Relaxed structures from a DFT study of B on C's site at the Si core of the basal 30° Shockley partial in SiC (P63mc)

They can include metastable forms and reference structures, such as a clean host or a free molecule. Learned potentials proposed many of the starting structures, and made any amorphous part.

The defect in the perfect supercell (BC447Si448, net moment 1 μB), relaxed in r2SCAN:
896
Lattice="18.6574 -20.1532 -1.5388 18.6574 20.1532 1.5388 0 0 12.3107" pbc="T T T"
Si 17.752 -17.592 0.044
C 17.763 -15.716 0.012
Si 15.984 -15.104 -0.006
Si 21.333 -15.1 0.006
C 15.989 -13.219 -0.003
C 21.328 -13.215 0.006
Si 14.212 -12.591 -0.003
Si 19.548 -12.592 -0.002
Si 24.878 -12.594 0.002
C 14.214 -10.698 -0.002
C 19.546 -10.697 -0.001
C 24.877 -10.7 0.001
Si 10.66 -10.077 -0.001
Si 15.992 -10.075 -0.001
Si 21.324 -10.075 0.001
Si 26.654 -10.077 0.001
C 10.661 -8.188 0
C 15.992 -8.187 -0.001
C 21.323 -8.186 0
C 26.654 -8.188 0
Si 7.107 -7.559 0
Si 12.438 -7.557 0
Si 17.769 -7.556 0
Si 23.1 -7.556 0
Si 28.431 -7.558 0
C 7.108 -5.664 0.001
C 12.438 -5.662 0
C 17.769 -5.662 0
C 23.1 -5.662 0
C 28.43 -5.664 -0.001
Si 5.331 -5.041 0.001
Si 10.661 -5.039 0.001
Si 15.992 -5.038 0
Si 21.323 -5.038 0
Si 26.654 -5.039 -0.001
Si 31.984 -5.042 -0.001
C 5.332 -3.152 0.002
C 10.662 -3.151 0.001
C 15.992 -3.15 0
C 21.323 -3.15 -0.001
C 26.653 -3.151 -0.001
C 31.983 -3.153 -0.001
Si 3.553 -2.524 0.003
Si 8.885 -2.52 0.002
Si 14.215 -2.519 0.001
Si 19.546 -2.519 0
Si 24.877 -2.519 -0.001
Si 30.207 -2.521 -0.002
C 35.52 -0.659 -0.005
C 3.554 -0.627 0.004
C 8.885 -0.625 0.003
C 14.216 -0.625 0.001
C 19.546 -0.625 0
C 24.876 -0.625 -0.001
C 30.206 -0.625 -0.002
Si 5.331 -0.001 0.004
Si 10.662 -0.001 0.002
Si 15.992 -0.001 0.001
Si 21.323 -0.001 -0.001
C 18.667 -18.267 1.544
Si 20.447 -17.63 1.547
C 15.102 -15.738 1.535
C 20.438 -15.734 1.542
Si 18.665 -15.102 1.543
C 13.326 -13.225 1.536
C 18.66 -13.218 1.54
C 23.991 -13.224 1.542
Si 16.881 -12.592 1.537
Si 22.215 -12.589 1.543
C 11.549 -10.7 1.538
C 16.881 -10.698 1.538
C 22.213 -10.696 1.541
Si 13.326 -10.076 1.538
Si 18.658 -10.075 1.538
Si 23.99 -10.075 1.54
C 7.996 -8.189 1.539
C 13.326 -8.187 1.538
C 18.657 -8.187 1.539
C 23.989 -8.187 1.539
C 29.319 -8.19 1.539
Si 9.772 -7.558 1.539
Si 15.103 -7.556 1.538
Si 20.435 -7.556 1.539
Si 25.766 -7.557 1.539
C 9.773 -5.663 1.539
C 15.103 -5.662 1.539
C 20.434 -5.662 1.539
C 25.765 -5.662 1.538
C 31.095 -5.665 1.538
Si 7.996 -5.04 1.54
Si 13.326 -5.039 1.539
Si 18.657 -5.038 1.539
Si 23.988 -5.039 1.538
Si 29.319 -5.04 1.538
C 7.997 -3.151 1.541
C 13.327 -3.15 1.54
C 18.658 -3.15 1.539
C 23.988 -3.15 1.538
C 29.318 -3.151 1.538
Si 6.219 -2.52 1.541
Si 11.55 -2.52 1.54
Si 16.881 -2.519 1.539
Si 22.211 -2.519 1.538
Si 27.542 -2.52 1.538
Si 32.873 -2.523 1.537
C 6.221 -0.625 1.543
C 11.55 -0.625 1.541
C 16.881 -0.625 1.539
C 22.211 -0.625 1.538
C 27.541 -0.625 1.537
C 32.872 -0.626 1.536
Si 2.666 -0.004 1.544
Si 7.997 -0.001 1.542
Si 13.327 -0.001 1.54
Si 18.657 -0.001 1.539
Si 23.988 -0.001 1.538
Si 29.318 -0.001 1.536
Si 34.654 -0.009 1.53
C 8 1.888 1.543
C 13.328 1.887 1.54
C 18.657 1.887 1.539
C 23.987 1.887 1.538
C 29.316 1.888 1.536
C 34.645 1.886 1.529
Si 9.776 2.519 1.542
Si 15.104 2.518 1.54
Si 20.434 2.518 1.538
Si 25.763 2.518 1.537
Si 31.092 2.519 1.533
C 4.45 4.417 1.546
C 9.775 4.413 1.541
C 15.104 4.412 1.539
C 20.434 4.412 1.538
C 25.764 4.413 1.537
C 31.093 4.415 1.535
Si 7.999 5.038 1.542
Si 13.328 5.036 1.54
Si 18.657 5.036 1.539
Si 23.987 5.037 1.538
Si 29.316 5.038 1.536
C 7.997 6.927 1.541
C 13.327 6.925 1.54
C 18.657 6.924 1.539
C 23.987 6.925 1.538
C 29.317 6.927 1.537
Si 11.551 7.556 1.54
Si 16.881 7.555 1.539
Si 22.211 7.555 1.538
Si 27.54 7.557 1.538
C 16.88 9.449 1.539
C 22.211 9.45 1.539
C 11.55 9.451 1.54
C 27.541 9.452 1.538
Si 13.327 10.074 1.539
Si 18.657 10.072 1.539
Si 23.988 10.074 1.539
C 13.326 11.962 1.539
C 18.657 11.96 1.539
C 23.988 11.962 1.539
Si 15.103 12.592 1.539
Si 20.434 12.591 1.539
C 15.103 14.485 1.538
C 20.435 14.484 1.54
Si 18.657 15.106 1.539
C 18.657 16.992 1.539
Si 16.872 17.615 1.536
Si 18.656 20.096 1.54
C 0.899 -0.659 1.552
C 2.704 1.889 1.567
Si 4.464 2.52 1.556
Si 17.768 -17.63 3.082
C 17.77 -15.737 3.076
Si 15.992 -15.112 3.074
Si 21.326 -15.112 3.082
C 15.992 -13.225 3.075
C 21.325 -13.223 3.08
Si 14.214 -12.594 3.075
Si 19.549 -12.59 3.079
Si 24.879 -12.594 3.08
C 14.215 -10.7 3.076
C 19.547 -10.697 3.078
C 24.878 -10.7 3.079
Si 10.66 -10.077 3.077
Si 15.992 -10.075 3.077
Si 21.324 -10.074 3.079
Si 26.655 -10.077 3.079
C 10.661 -8.188 3.078
C 15.992 -8.187 3.077
C 21.323 -8.186 3.078
C 26.654 -8.188 3.078
Si 7.107 -7.559 3.078
Si 12.438 -7.557 3.077
Si 17.769 -7.556 3.077
Si 23.1 -7.556 3.078
Si 28.431 -7.558 3.078
C 7.108 -5.664 3.079
C 12.438 -5.662 3.078
C 17.769 -5.662 3.077
C 23.1 -5.662 3.077
C 28.43 -5.663 3.077
Si 5.331 -5.041 3.079
Si 10.661 -5.039 3.078
Si 15.992 -5.038 3.078
Si 21.323 -5.038 3.077
Si 26.654 -5.039 3.077
Si 31.984 -5.041 3.077
C 5.332 -3.152 3.08
C 10.662 -3.151 3.079
C 15.992 -3.15 3.078
C 21.323 -3.15 3.077
C 26.653 -3.15 3.076
C 31.983 -3.152 3.076
Si 3.555 -2.522 3.08
Si 8.885 -2.52 3.08
Si 14.215 -2.519 3.078
Si 19.546 -2.519 3.077
Si 24.877 -2.519 3.077
Si 30.207 -2.52 3.076
C 3.558 -0.627 3.083
C 8.885 -0.625 3.081
C 14.216 -0.625 3.079
C 19.546 -0.625 3.078
C 24.876 -0.625 3.076
C 30.206 -0.625 3.075
C 35.539 -0.628 3.074
Si 5.334 -0.002 3.083
Si 10.662 -0.001 3.08
Si 15.992 -0.001 3.078
Si 21.323 -0.001 3.077
Si 26.653 -0.001 3.076
Si 31.984 -0.003 3.074
C 5.347 1.888 3.091
C 10.663 1.887 3.08
C 15.993 1.887 3.078
C 21.322 1.887 3.077
C 26.652 1.888 3.076
C 31.981 1.887 3.072
Si 7.117 2.519 3.086
Si 12.44 2.518 3.079
Si 17.769 2.518 3.078
Si 23.099 2.518 3.076
Si 28.428 2.519 3.074
Si 33.756 2.523 3.077
C 7.112 4.415 3.082
C 12.44 4.413 3.079
C 17.769 4.412 3.078
C 23.099 4.413 3.076
C 28.429 4.414 3.075
Si 5.336 5.04 3.083
Si 10.663 5.037 3.08
Si 15.993 5.036 3.078
Si 21.322 5.036 3.077
Si 26.652 5.037 3.076
Si 31.98 5.039 3.073
C 10.662 6.926 3.079
C 15.992 6.924 3.078
C 21.323 6.924 3.077
C 26.652 6.926 3.076
Si 8.886 7.557 3.079
Si 14.216 7.555 3.078
Si 19.546 7.555 3.078
Si 24.875 7.556 3.077
Si 30.205 7.558 3.076
C 14.215 9.45 3.078
C 19.546 9.449 3.078
C 8.885 9.452 3.079
C 24.876 9.451 3.078
Si 10.662 10.075 3.078
Si 15.992 10.073 3.078
Si 21.323 10.073 3.078
Si 26.652 10.075 3.077
C 15.992 11.961 3.078
C 21.323 11.961 3.078
Si 12.438 12.594 3.078
Si 17.769 12.59 3.078
Si 23.1 12.592 3.078
C 17.768 14.483 3.079
C 23.102 14.485 3.079
Si 15.991 15.106 3.079
Si 21.325 15.107 3.079
C 15.989 16.991 3.08
C 21.328 16.991 3.08
Si 19.551 17.616 3.084
C 18.658 -18.266 4.613
Si 20.436 -17.633 4.623
C 15.102 -15.738 4.611
C 20.435 -15.738 4.62
Si 18.659 -15.112 4.617
C 13.326 -13.226 4.614
C 18.658 -13.224 4.615
C 23.99 -13.226 4.619
Si 16.881 -12.593 4.615
Si 22.213 -12.593 4.619
C 11.549 -10.701 4.615
C 16.881 -10.699 4.615
C 22.212 -10.699 4.617
Si 13.326 -10.076 4.615
Si 18.658 -10.074 4.616
Si 23.989 -10.076 4.617
C 7.996 -8.189 4.617
C 13.326 -8.188 4.616
C 18.657 -8.186 4.616
C 23.989 -8.188 4.617
C 29.319 -8.189 4.617
Si 9.772 -7.558 4.616
Si 15.103 -7.556 4.616
Si 20.434 -7.555 4.617
Si 25.766 -7.557 4.617
C 9.773 -5.663 4.617
C 15.103 -5.662 4.616
C 20.434 -5.661 4.616
C 25.765 -5.663 4.616
C 31.095 -5.664 4.616
Si 7.996 -5.04 4.618
Si 13.326 -5.039 4.617
Si 18.657 -5.038 4.616
Si 23.988 -5.039 4.616
Si 29.319 -5.04 4.616
C 7.997 -3.151 4.619
C 13.327 -3.15 4.617
C 23.988 -3.15 4.616
C 29.318 -3.151 4.615
C 18.657 -3.15 4.616
Si 6.22 -2.521 4.619
Si 11.55 -2.52 4.618
Si 16.881 -2.519 4.617
Si 22.211 -2.519 4.616
Si 27.541 -2.52 4.615
Si 32.872 -2.521 4.615
C 0.889 -0.626 4.617
C 6.221 -0.626 4.622
C 11.55 -0.625 4.619
C 16.881 -0.625 4.617
C 22.211 -0.625 4.616
C 27.541 -0.625 4.615
C 32.873 -0.625 4.613
Si 2.666 -0.002 4.62
Si 7.998 -0.001 4.621
Si 13.327 -0.001 4.618
Si 18.657 -0.001 4.617
Si 23.987 -0.001 4.615
Si 29.318 -0.002 4.614
Si 34.651 -0.004 4.612
C 2.67 1.888 4.626
C 8.002 1.887 4.623
C 13.328 1.887 4.618
C 18.657 1.887 4.616
C 23.987 1.887 4.615
C 29.317 1.888 4.612
C 34.65 1.888 4.609
Si 4.448 2.519 4.624
Si 9.777 2.519 4.621
Si 15.104 2.518 4.617
Si 20.434 2.518 4.616
Si 25.763 2.519 4.614
Si 31.093 2.52 4.613
C 4.445 4.415 4.621
C 9.775 4.413 4.619
C 15.104 4.412 4.617
C 20.434 4.412 4.616
C 25.764 4.413 4.614
C 31.093 4.414 4.612
Si 7.999 5.038 4.62
Si 13.328 5.036 4.618
Si 18.657 5.036 4.616
Si 23.987 5.037 4.615
Si 29.316 5.038 4.613
C 7.998 6.927 4.619
C 13.327 6.925 4.617
C 18.657 6.924 4.617
C 23.987 6.925 4.616
C 29.317 6.926 4.614
Si 11.551 7.556 4.618
Si 16.881 7.555 4.617
Si 22.211 7.556 4.616
Si 27.54 7.557 4.615
C 16.881 9.449 4.617
C 22.211 9.45 4.617
C 11.55 9.451 4.617
C 27.541 9.452 4.616
Si 13.327 10.074 4.617
Si 18.657 10.073 4.617
Si 23.988 10.074 4.617
C 13.326 11.962 4.617
C 18.657 11.96 4.617
C 23.988 11.962 4.617
Si 15.103 12.592 4.617
Si 20.434 12.592 4.617
C 15.102 14.485 4.618
C 20.434 14.485 4.618
Si 18.656 15.106 4.618
C 18.656 16.991 4.62
Si 16.881 17.628 4.614
Si 18.661 20.144 4.61
Si 17.762 -17.631 6.147
C 31.981 1.888 6.149
Si 33.757 2.52 6.15
C 17.766 -15.737 6.151
Si 15.989 -15.113 6.151
Si 21.322 -15.114 6.16
C 15.991 -13.224 6.153
C 21.324 -13.224 6.157
Si 14.214 -12.594 6.153
Si 19.547 -12.59 6.154
Si 24.878 -12.595 6.157
C 14.214 -10.699 6.154
C 19.547 -10.697 6.154
C 24.878 -10.7 6.156
Si 10.66 -10.077 6.154
Si 15.991 -10.075 6.154
Si 21.324 -10.074 6.155
Si 26.655 -10.077 6.156
C 10.661 -8.188 6.155
C 15.992 -8.187 6.154
C 21.323 -8.186 6.155
C 26.654 -8.188 6.155
Si 7.107 -7.558 6.156
Si 12.438 -7.557 6.155
Si 17.769 -7.556 6.155
Si 23.1 -7.556 6.155
Si 28.431 -7.558 6.155
C 7.107 -5.664 6.156
C 12.438 -5.662 6.155
C 17.769 -5.662 6.155
C 23.1 -5.662 6.155
C 28.43 -5.664 6.154
Si 5.33 -5.04 6.157
Si 10.661 -5.039 6.156
Si 15.992 -5.038 6.155
Si 21.323 -5.038 6.155
Si 26.654 -5.039 6.155
Si 31.984 -5.041 6.154
C 5.33 -3.151 6.158
C 10.662 -3.151 6.157
C 15.992 -3.15 6.156
C 21.323 -3.15 6.155
C 26.653 -3.151 6.154
C 31.983 -3.152 6.153
Si 3.553 -2.521 6.158
Si 8.885 -2.52 6.157
Si 14.215 -2.519 6.156
Si 19.546 -2.519 6.155
Si 24.876 -2.519 6.154
Si 30.207 -2.52 6.154
C 3.554 -0.625 6.16
C 8.886 -0.625 6.159
C 14.216 -0.625 6.156
C 19.546 -0.625 6.155
C 24.875 -0.625 6.154
C 30.206 -0.625 6.153
C 35.537 -0.625 6.153
Si 0 -0.004 6.155
Si 5.331 -0.001 6.16
Si 10.663 -0.001 6.158
Si 15.992 -0.001 6.156
Si 21.323 -0.001 6.155
Si 26.652 -0.001 6.153
Si 31.983 -0.002 6.152
C 5.333 1.888 6.163
C 10.664 1.887 6.159
C 15.993 1.887 6.156
C 21.322 1.887 6.155
C 26.65 1.887 6.152
Si 7.11 2.519 6.16
Si 12.44 2.518 6.157
Si 17.769 2.518 6.155
Si 23.099 2.518 6.154
Si 28.426 2.519 6.151
C 7.109 4.414 6.159
C 12.44 4.413 6.157
C 17.769 4.412 6.155
C 23.099 4.413 6.154
C 28.428 4.414 6.152
Si 5.332 5.039 6.16
Si 10.663 5.037 6.157
Si 15.993 5.036 6.156
Si 21.322 5.036 6.155
Si 26.651 5.037 6.153
Si 31.982 5.039 6.151
C 10.663 6.926 6.157
C 15.992 6.924 6.156
C 21.323 6.924 6.155
C 26.652 6.926 6.154
Si 8.886 7.558 6.157
Si 14.216 7.556 6.156
Si 19.546 7.555 6.155
Si 24.875 7.556 6.154
Si 30.206 7.558 6.153
C 14.215 9.45 6.156
C 19.546 9.449 6.155
C 8.886 9.452 6.156
C 24.876 9.451 6.155
Si 10.662 10.075 6.156
Si 15.992 10.073 6.156
Si 21.323 10.073 6.155
Si 26.652 10.075 6.155
C 15.992 11.961 6.156
C 21.323 11.962 6.156
Si 12.438 12.594 6.155
Si 17.769 12.591 6.156
Si 23.099 12.594 6.156
C 17.768 14.485 6.157
C 23.1 14.488 6.157
Si 15.992 15.111 6.155
Si 21.322 15.111 6.156
C 15.992 17 6.154
C 21.323 17 6.157
Si 19.545 17.63 6.156
C 18.653 -18.266 7.675
Si 20.427 -17.63 7.706
C 15.096 -15.736 7.687
C 20.431 -15.734 7.701
Si 18.654 -15.105 7.689
C 13.323 -13.224 7.691
C 18.658 -13.218 7.69
C 23.99 -13.225 7.696
Si 16.879 -12.591 7.692
Si 22.213 -12.591 7.694
C 11.548 -10.7 7.693
C 16.88 -10.697 7.692
C 22.212 -10.697 7.694
Si 13.325 -10.075 7.693
Si 18.658 -10.075 7.693
Si 23.989 -10.075 7.695
C 7.996 -8.189 7.694
C 13.326 -8.187 7.693
C 18.657 -8.186 7.694
C 23.989 -8.187 7.694
C 29.319 -8.19 7.694
Si 9.772 -7.557 7.694
Si 15.103 -7.556 7.694
Si 20.434 -7.556 7.694
Si 25.766 -7.557 7.694
C 9.773 -5.663 7.695
C 15.103 -5.662 7.694
C 20.434 -5.662 7.694
C 25.765 -5.663 7.694
C 31.095 -5.665 7.693
Si 7.996 -5.04 7.695
Si 13.326 -5.039 7.694
Si 18.657 -5.038 7.694
Si 23.988 -5.039 7.694
Si 29.318 -5.04 7.693
C 7.996 -3.151 7.696
C 13.327 -3.15 7.695
C 18.658 -3.15 7.694
C 23.988 -3.15 7.693
C 29.318 -3.151 7.692
Si 6.219 -2.52 7.697
Si 11.55 -2.52 7.696
Si 16.881 -2.519 7.694
Si 22.211 -2.519 7.694
Si 27.541 -2.52 7.693
Si 32.872 -2.521 7.692
C 0.887 -0.627 7.694
C 6.22 -0.625 7.698
C 11.551 -0.625 7.696
C 16.881 -0.625 7.695
C 22.211 -0.625 7.694
C 27.54 -0.625 7.692
C 32.871 -0.625 7.691
Si 2.663 -0.001 7.7
Si 7.997 -0.002 7.698
Si 13.328 -0.001 7.696
Si 18.658 -0.001 7.694
Si 23.987 -0.001 7.693
Si 29.316 -0.002 7.691
Si 34.648 -0.002 7.692
C 2.664 1.889 7.703
C 7.998 1.887 7.698
C 13.328 1.887 7.696
C 18.657 1.887 7.694
C 23.987 1.887 7.693
C 29.312 1.887 7.688
C 34.643 1.889 7.686
Si 4.442 2.519 7.701
Si 9.775 2.519 7.697
Si 15.105 2.518 7.695
Si 20.434 2.518 7.694
Si 25.763 2.518 7.692
Si 31.086 2.519 7.686
C 4.442 4.415 7.698
C 9.775 4.413 7.696
C 15.104 4.412 7.695
C 20.434 4.412 7.694
C 25.764 4.413 7.692
C 31.091 4.415 7.688
Si 7.998 5.038 7.697
Si 13.328 5.036 7.695
Si 18.657 5.036 7.694
Si 23.987 5.037 7.693
Si 29.315 5.038 7.691
C 7.998 6.927 7.696
C 13.327 6.925 7.695
C 18.658 6.924 7.694
C 23.987 6.925 7.693
C 29.317 6.927 7.692
Si 11.551 7.556 7.696
Si 16.881 7.555 7.695
Si 22.211 7.556 7.694
Si 27.54 7.557 7.693
C 16.881 9.449 7.694
C 22.211 9.45 7.694
C 11.55 9.451 7.695
C 27.541 9.452 7.693
Si 13.327 10.074 7.695
Si 18.658 10.073 7.694
Si 23.988 10.075 7.694
C 13.327 11.963 7.694
C 18.658 11.96 7.694
C 23.988 11.963 7.694
Si 15.104 12.593 7.694
Si 20.434 12.593 7.695
C 15.103 14.488 7.694
C 20.434 14.488 7.695
Si 18.656 15.111 7.694
C 18.657 17 7.694
Si 16.88 17.632 7.693
Si 17.714 -17.608 9.203
C 17.752 -15.711 9.215
Si 15.984 -15.101 9.223
Si 21.328 -15.106 9.235
C 15.985 -13.216 9.23
C 21.325 -13.219 9.232
Si 14.211 -12.59 9.23
Si 19.547 -12.592 9.231
Si 24.878 -12.595 9.235
C 14.213 -10.696 9.232
C 19.546 -10.697 9.232
C 24.877 -10.7 9.234
Si 10.66 -10.076 9.232
Si 15.991 -10.075 9.232
Si 21.324 -10.075 9.233
Si 26.654 -10.077 9.234
C 10.661 -8.188 9.233
C 15.992 -8.187 9.232
C 21.323 -8.187 9.233
C 26.654 -8.188 9.233
Si 7.107 -7.558 9.233
Si 12.438 -7.557 9.232
Si 17.769 -7.556 9.233
Si 23.1 -7.556 9.233
Si 28.431 -7.558 9.233
C 7.108 -5.664 9.234
C 12.438 -5.662 9.233
C 17.769 -5.662 9.233
C 23.1 -5.662 9.233
C 28.43 -5.664 9.232
Si 5.331 -5.041 9.234
Si 10.661 -5.039 9.234
Si 15.992 -5.038 9.233
Si 21.323 -5.038 9.233
Si 26.654 -5.039 9.232
Si 31.984 -5.041 9.232
C 5.331 -3.152 9.235
C 10.662 -3.151 9.234
C 15.992 -3.15 9.233
C 21.323 -3.15 9.232
C 26.653 -3.151 9.232
C 31.982 -3.153 9.23
Si 3.553 -2.522 9.236
Si 8.885 -2.52 9.235
Si 14.215 -2.519 9.234
Si 19.546 -2.519 9.233
Si 24.876 -2.52 9.232
Si 30.206 -2.521 9.231
C 3.555 -0.626 9.237
C 8.885 -0.625 9.236
C 14.216 -0.625 9.234
C 19.546 -0.625 9.233
C 24.876 -0.625 9.232
C 30.204 -0.626 9.23
C 35.535 -0.627 9.231
Si 5.331 -0.002 9.238
Si 10.662 -0.001 9.235
Si 15.993 -0.001 9.234
Si 21.323 -0.001 9.232
Si 26.652 -0.001 9.231
Si 31.98 -0.002 9.229
C 5.335 1.887 9.237
C 10.663 1.887 9.235
C 15.993 1.887 9.234
C 21.322 1.887 9.232
C 26.651 1.887 9.231
C 31.967 1.888 9.221
Si 7.111 2.52 9.237
Si 12.44 2.518 9.235
Si 17.769 2.518 9.233
Si 23.099 2.518 9.232
Si 28.427 2.519 9.229
Si 33.737 2.52 9.219
C 7.11 4.414 9.236
C 12.439 4.413 9.234
C 17.769 4.412 9.233
C 23.099 4.413 9.232
C 28.428 4.414 9.23
Si 5.333 5.039 9.235
Si 10.663 5.037 9.235
Si 15.992 5.036 9.233
Si 21.322 5.036 9.232
Si 26.652 5.037 9.231
Si 31.979 5.04 9.228
C 10.662 6.926 9.234
C 15.992 6.924 9.233
C 21.323 6.924 9.233
C 26.652 6.926 9.232
Si 8.886 7.557 9.235
Si 14.216 7.556 9.234
Si 19.546 7.555 9.233
Si 24.875 7.556 9.232
Si 30.205 7.559 9.231
C 14.215 9.45 9.233
C 19.546 9.449 9.233
C 8.885 9.452 9.234
C 24.876 9.451 9.233
Si 10.662 10.075 9.234
Si 15.992 10.073 9.233
Si 21.323 10.073 9.233
Si 26.652 10.075 9.232
C 15.992 11.961 9.232
C 21.323 11.962 9.233
Si 12.438 12.594 9.233
Si 17.768 12.591 9.232
Si 23.099 12.594 9.233
C 17.767 14.485 9.232
C 23.099 14.489 9.234
Si 15.991 15.111 9.232
Si 21.322 15.111 9.234
C 15.991 17 9.231
C 21.322 17.001 9.235
Si 19.544 17.63 9.234
B 18.674 -18.289 10.732
C 34.608 1.889 10.746
Si 20.485 -17.604 10.814
C 15.102 -15.734 10.766
C 20.456 -15.711 10.781
Si 18.661 -15.119 10.762
C 13.324 -13.224 10.769
C 18.658 -13.226 10.77
C 23.99 -13.225 10.774
Si 16.88 -12.592 10.768
Si 22.213 -12.591 10.773
C 11.548 -10.7 10.771
C 16.881 -10.698 10.77
C 22.212 -10.697 10.772
Si 13.325 -10.074 10.771
Si 18.658 -10.074 10.771
Si 23.989 -10.075 10.773
C 7.996 -8.189 10.772
C 13.326 -8.187 10.771
C 18.658 -8.186 10.771
C 23.989 -8.187 10.772
C 29.319 -8.19 10.772
Si 9.772 -7.558 10.772
Si 15.103 -7.556 10.771
Si 20.435 -7.556 10.772
Si 25.766 -7.557 10.772
C 9.773 -5.663 10.772
C 15.103 -5.662 10.772
C 20.434 -5.662 10.772
C 25.765 -5.663 10.771
C 31.095 -5.665 10.771
Si 7.996 -5.04 10.773
Si 13.326 -5.039 10.772
Si 18.657 -5.038 10.772
Si 23.988 -5.039 10.771
Si 29.319 -5.04 10.771
C 7.996 -3.151 10.774
C 13.327 -3.15 10.773
C 18.658 -3.15 10.772
C 23.988 -3.15 10.771
C 29.318 -3.151 10.771
Si 6.219 -2.52 10.774
Si 11.55 -2.52 10.773
Si 16.881 -2.519 10.772
Si 22.211 -2.519 10.771
Si 27.541 -2.52 10.771
Si 32.871 -2.523 10.769
C 0.897 -0.659 10.755
C 6.22 -0.625 10.776
C 11.55 -0.625 10.774
C 16.881 -0.625 10.772
C 22.211 -0.625 10.771
C 27.54 -0.625 10.77
C 32.868 -0.627 10.767
Si 2.661 -0.004 10.779
Si 7.997 -0.001 10.775
Si 13.327 -0.001 10.773
Si 18.658 -0.001 10.772
Si 23.988 -0.001 10.771
Si 29.317 -0.002 10.769
Si 34.646 -0.003 10.77
C 2.676 1.887 10.772
C 7.999 1.888 10.775
C 13.328 1.887 10.773
C 18.658 1.887 10.772
C 23.987 1.887 10.771
C 29.314 1.887 10.769
Si 4.451 2.522 10.778
Si 9.775 2.519 10.774
Si 15.104 2.518 10.773
Si 20.434 2.518 10.771
Si 25.764 2.518 10.77
Si 31.09 2.519 10.766
C 4.447 4.416 10.775
C 9.775 4.413 10.774
C 15.104 4.412 10.772
C 20.434 4.412 10.771
C 25.764 4.413 10.77
C 31.093 4.415 10.768
Si 7.998 5.038 10.774
Si 13.328 5.036 10.773
Si 18.657 5.036 10.772
Si 23.987 5.037 10.771
Si 29.316 5.038 10.769
C 7.997 6.927 10.774
C 13.327 6.925 10.773
C 18.657 6.924 10.772
C 23.987 6.925 10.771
C 29.317 6.927 10.77
Si 11.551 7.556 10.773
Si 16.881 7.555 10.772
Si 22.211 7.556 10.771
Si 27.54 7.557 10.77
C 16.881 9.449 10.772
C 22.211 9.45 10.772
C 11.55 9.451 10.773
C 27.541 9.452 10.771
Si 13.327 10.074 10.772
Si 18.657 10.073 10.772
Si 23.988 10.074 10.771
C 13.326 11.962 10.772
C 18.657 11.96 10.771
C 23.988 11.962 10.772
Si 15.103 12.591 10.771
Si 20.434 12.592 10.772
C 15.102 14.485 10.77
C 20.434 14.486 10.773
Si 18.655 15.106 10.771
C 18.654 16.991 10.768
Si 16.879 17.629 10.771
Si 18.655 20.15 10.776
Si 26.652 -0.001 12.309
Si 31.983 -0.002 12.307
C 5.337 1.889 12.317
C 10.663 1.887 12.313
C 15.993 1.887 12.311
C 21.322 1.887 12.31
C 26.652 1.887 12.309
C 31.978 1.888 12.306
Si 7.113 2.519 12.315
Si 12.44 2.518 12.312
Si 17.769 2.518 12.311
Si 23.099 2.518 12.309
Si 28.428 2.519 12.308
Si 33.754 2.523 12.298
C 7.111 4.414 12.314
C 12.439 4.413 12.312
C 17.769 4.412 12.311
C 23.099 4.413 12.309
C 28.429 4.414 12.308
Si 5.334 5.04 12.315
Si 10.663 5.037 12.312
Si 15.992 5.036 12.311
Si 21.322 5.036 12.31
Si 26.652 5.037 12.309
Si 31.981 5.04 12.306
C 10.662 6.926 12.312
C 15.992 6.924 12.311
C 21.323 6.924 12.31
C 26.652 6.926 12.309
Si 8.886 7.557 12.312
Si 14.216 7.555 12.311
Si 19.546 7.555 12.31
Si 24.876 7.556 12.31
Si 30.205 7.559 12.309
C 14.215 9.45 12.311
C 19.546 9.449 12.311
C 8.885 9.452 12.312
C 24.876 9.451 12.31
Si 10.662 10.075 12.311
Si 15.992 10.073 12.311
Si 21.323 10.073 12.31
Si 26.653 10.075 12.31
C 15.992 11.961 12.31
C 21.323 11.961 12.311
Si 12.438 12.594 12.31
Si 17.769 12.59 12.311
Si 23.1 12.592 12.311
C 17.768 14.483 12.31
C 23.102 14.486 12.312
Si 15.991 15.106 12.308
Si 21.325 15.107 12.312
C 15.988 16.991 12.305
C 21.327 16.992 12.312
Si 19.549 17.614 12.305
